Relaxed surfaces of SnCa6O8 (Fm-3m)

Miller indices refer to the conventional cell with roughly a = 9.5 Å. A slab's termination, or an adsorbate's site, needn't be the most stable one. Unless it was free, the lattice is the bulk crystal's, which may come from another functional.

A (100) slab (18 Ca, 24 O and 3 Sn atoms), relaxed in r2SCAN with the first 15 atoms held:
45
Lattice="6.733 0 0 0 6.733 0 0 0 27.2002" pbc="T T F"
O 3.366 3.366 12.271
O 3.366 0 12.549
Ca 1.683 1.683 12.549
Ca 5.05 1.683 12.549
O 0 3.366 12.549
Ca 1.683 5.05 12.549
Ca 5.05 5.05 12.549
O 0 0 12.827
Sn 0 0 14.929
Ca 3.366 0 14.929
O 1.487 1.487 14.929
O 5.246 1.487 14.929
Ca 0 3.366 14.929
O 1.487 5.246 14.929
O 5.246 5.246 14.929
O 0 0 7.587
O 3.366 0 7.871
Ca 1.632 1.632 7.85
Ca 5.101 1.632 7.85
O 0 3.366 7.871
Ca 1.632 5.101 7.85
Ca 5.101 5.101 7.85
O 3.366 3.366 8.009
Sn 3.366 3.366 10.146
Ca 3.366 0 10.178
O 1.884 1.884 10.165
O 4.849 1.884 10.165
Ca 0 3.366 10.178
O 1.884 4.849 10.165
O 4.849 4.849 10.165
O 0 0 17.028
Ca 1.676 1.676 17.306
Ca 5.057 1.676 17.306
Ca 1.676 5.057 17.306
Ca 5.057 5.057 17.306
O 3.366 0 17.358
O 0 3.366 17.358
O 3.366 3.366 17.435
Sn 3.366 3.366 19.491
O 1.924 1.924 19.654
O 4.809 1.924 19.654
O 1.924 4.809 19.654
O 4.809 4.809 19.654
Ca 3.366 0 19.763
Ca 0 3.366 19.763

A (311) slab (48 Ca, 64 O and 8 Sn atoms), relaxed in r2SCAN:
120
Lattice="6.733 0 0 0 22.3308 0 0 0 26.5038" pbc="T T F"
Ca 1.692 9.057 7.581
Ca 5.145 20.337 7.648
Ca 0.03 3.2 7.719
O 6.492 22.025 7.805
O 3.152 10.477 7.933
O 0.102 10.253 8.345
O 1.458 4.711 8.372
O 5.312 4.702 8.357
O 1.87 16.063 8.387
O 4.953 16.158 8.368
O 3.486 21.492 8.377
Ca 4.921 11.45 8.811
Ca 1.593 0.223 8.93
Ca 1.674 11.8 8.929
Ca 0.088 17.283 8.878
Ca 3.421 6.029 8.966
Sn 3.387 17.19 9.014
Ca 4.968 0.636 9.121
Sn 0.012 5.992 9.145
O 1.48 7.405 9.239
O 4.858 18.777 9.321
O 5.273 7.269 9.621
O 1.965 18.579 9.626
O 0.001 2.158 9.655
O 3.384 13.119 9.748
O 6.716 13.105 9.865
O 3.331 1.994 9.965
Ca 5.032 14.66 10.122
Ca 1.747 14.704 10.235
Ca 6.636 9.159 10.29
Ca 3.312 20.275 10.313
Ca 1.716 3.525 10.518
Ca 5.042 3.579 10.561
O 3.439 16.364 10.908
O 0.056 5.168 10.992
O 0.026 16.285 11.04
O 3.363 5.117 11.081
O 1.464 10.825 11.176
O 5.227 10.801 11.16
O 1.851 22.02 11.187
O 4.863 22.051 11.225
Sn 6.715 12.171 11.733
Ca 5.094 17.773 11.731
Ca 3.369 12.17 11.756
Ca 1.715 17.732 11.781
Ca 0.014 1.027 11.896
Sn 3.346 1.016 11.863
Ca 1.708 6.619 11.936
Ca 5.042 6.622 11.929
O 1.458 13.523 12.415
O 5.252 13.501 12.433
O 1.877 2.35 12.523
O 4.839 2.369 12.485
O 0.011 8.113 12.499
O 3.393 19.29 12.521
O 3.359 8.006 12.805
O 0 19.182 12.766
Ca 6.703 15.204 13.08
Ca 1.676 9.648 13.229
Ca 5.051 20.817 13.246
Ca 5.042 9.638 13.275
Ca 1.685 20.799 13.258
Ca 3.336 4.081 13.424
O 3.367 0.104 13.738
O 6.726 11.28 13.699
O 3.378 11.173 14.005
O 1.472 16.917 14.019
O 5.244 16.936 13.981
O 0.027 22.327 13.983
O 1.885 5.785 14.071
O 4.824 5.763 14.089
Ca 1.675 12.664 14.575
Ca 5.074 12.667 14.568
Ca 3.38 18.259 14.608
Sn 6.713 18.27 14.641
Ca 5.081 1.554 14.722
Ca 0.002 7.115 14.748
Ca 1.727 1.513 14.773
Sn 3.348 7.115 14.771
O 1.86 8.485 15.344
O 4.831 8.461 15.328
O 1.497 19.566 15.279
O 5.217 19.597 15.317
O 6.73 14.169 15.423
O 3.392 3.001 15.464
O 3.423 14.118 15.512
O 0.072 2.922 15.595
Ca 1.676 15.707 15.942
Ca 5.082 15.76 15.986
Ca 3.27 10.126 16.214
Ca 6.678 21.341 16.191
Ca 5.114 4.582 16.268
Ca 1.666 4.626 16.381
O 6.697 17.291 16.538
O 3.35 6.181 16.639
O 0.017 6.167 16.756
O 3.367 17.128 16.849
O 5.332 0.707 16.877
O 1.907 12.017 16.883
O 1.491 0.509 17.183
O 4.846 11.88 17.265
Sn 3.379 13.293 17.359
Ca 1.602 18.65 17.383
Sn 0.021 2.096 17.489
Ca 0.055 13.257 17.537
Ca 3.454 2.003 17.626
Ca 5.04 7.485 17.575
Ca 4.96 19.063 17.574
Ca 1.554 7.836 17.692
O 1.586 3.128 18.136
O 5.236 3.222 18.117
O 1.946 14.584 18.146
O 4.825 14.575 18.131
O 0.12 20.125 18.127
O 3.468 9.033 18.159
O 6.518 8.809 18.57
O 3.125 19.591 18.699
Ca 3.397 16.086 18.785
Ca 5.058 10.228 18.923
Ca 1.778 21.28 18.856

A (210) slab (30 Ca, 40 O and 5 Sn atoms), relaxed in r2SCAN with the first 30 atoms held:
75
Lattice="9.5219 0 0 -4.7609 10.6458 0 0 0 24.974" pbc="T T F"
O 4.761 4.01 10.828
Ca 2.38 4.258 10.952
Ca 7.141 4.258 10.952
O -2.38 9.581 10.952
Ca 0 9.581 10.952
O 2.38 9.581 10.952
Ca 4.761 9.581 10.952
O 0 4.507 11.077
O 4.761 1.189 11.768
Ca 2.38 1.065 12.017
Ca 7.141 1.065 12.017
O -2.103 6.387 12.017
Sn 0 6.387 12.017
O 2.103 6.387 12.017
O 0 0.94 12.265
O 0 8.268 12.957
Ca 0 3.194 13.081
O 2.38 3.194 13.081
Ca 4.761 3.194 13.081
O 7.141 3.194 13.081
Ca -2.38 8.517 13.081
Ca 2.38 8.517 13.081
O 4.761 8.765 13.206
O 0 5.447 13.897
Sn 0 0 14.146
O 2.103 0 14.146
O 7.419 0 14.146
Ca -2.38 5.323 14.146
Ca 2.38 5.323 14.146
O 4.761 5.199 14.395
O 0 3.57 7.594
O -2.846 8.634 7.719
O 2.846 8.634 7.719
Ca 2.191 3.321 7.843
Ca 7.331 3.321 7.843
O 4.761 3.182 8.005
Sn 4.761 8.741 8
Ca 0 5.356 8.832
Ca -2.312 10.624 8.839
Ca 2.312 10.624 8.839
O 2.389 5.269 8.919
Ca 4.761 5.254 8.905
O 7.133 5.269 8.919
O 4.761 10.531 8.865
O 4.761 0.201 9.021
O 4.761 7.525 9.637
O 2.647 2.112 9.792
Sn 4.761 2.125 9.798
O 6.875 2.112 9.792
Ca -2.354 7.398 9.8
Ca 2.354 7.398 9.8
O 0 7.351 10.107
O 0 1.857 15.142
O -2.396 7.394 15.335
O 2.396 7.394 15.335
Ca 0 7.466 15.338
Ca 4.761 7.456 15.334
Ca 2.361 2.154 15.361
Ca 7.161 2.154 15.361
O 4.761 2.4 15.564
O 4.761 9.676 16.054
O 2.713 4.261 16.228
O 6.809 4.261 16.228
Sn 4.761 4.352 16.209
Ca -2.268 9.622 16.166
Ca 2.268 9.622 16.166
O 0 9.577 16.357
Ca 0 0.941 17.268
O 2.345 0.9 17.254
Ca 4.761 0.881 17.306
O 7.177 0.9 17.254
O 4.761 6.046 17.31
Ca -2.149 6.071 17.325
Ca 2.149 6.071 17.325
O 0 6.342 17.305

A (111) slab (24 Ca, 32 O and 4 Sn atoms), relaxed in r2SCAN:
60
Lattice="6.733 0 0 0 11.6619 0 0 0 26.0149" pbc="T T F"
Ca 1.708 1.192 7.794
Ca 1.879 6.679 7.83
Ca 6.588 9.729 7.793
O 0.229 7.864 8.747
O 1.449 10.85 8.797
O 3.209 1.863 9.013
O 0.077 1.739 9.064
O 1.796 5.034 9.123
O 3.309 7.616 9.104
O 5.249 10.673 9.105
O 4.886 5.017 9.173
Ca 5 2.927 9.958
Ca 3.416 0 10.236
Sn 6.7 0.036 10.254
Ca 1.718 2.995 10.334
Sn 3.41 5.809 10.282
Ca 6.664 5.829 10.262
Ca 5.014 8.653 10.3
Ca 1.708 8.735 10.355
O 1.479 0.8 11.445
O 5.225 0.846 11.439
O 0.029 9.954 11.426
O 3.348 4.121 11.504
O 1.9 6.717 11.484
O 4.854 6.729 11.538
O 6.72 3.9 11.626
O 3.379 9.715 11.649
Ca 6.696 1.979 12.936
Ca 5.016 4.798 12.985
Ca 1.65 4.92 13.03
Ca 1.705 10.719 13.015
Ca 5.072 10.661 13
Ca 3.329 7.739 13.078
O 0.013 0.003 14.366
O 3.354 5.818 14.389
O 1.487 2.989 14.477
O 5.267 3.002 14.53
O 6.714 5.598 14.511
O 1.859 8.872 14.576
O 4.845 8.918 14.57
O 3.395 11.426 14.589
Ca 5.074 0.984 15.66
Ca 1.648 1.065 15.714
Sn 0.044 3.909 15.733
Ca 5.085 6.723 15.681
Ca 3.298 3.889 15.753
Ca 0.05 9.718 15.779
Sn 3.333 9.682 15.761
Ca 1.633 6.791 16.057
O 1.52 4.702 16.842
O 6.676 2.102 16.911
O 5.162 4.684 16.892
O 1.883 10.707 16.91
O 6.575 7.855 17.002
O 3.444 7.98 16.951
O 4.815 10.53 17.218
O 3.595 1.854 17.268
Ca 5.245 3.039 18.185
Ca 5.075 8.526 18.221
Ca 3.222 11.651 18.222
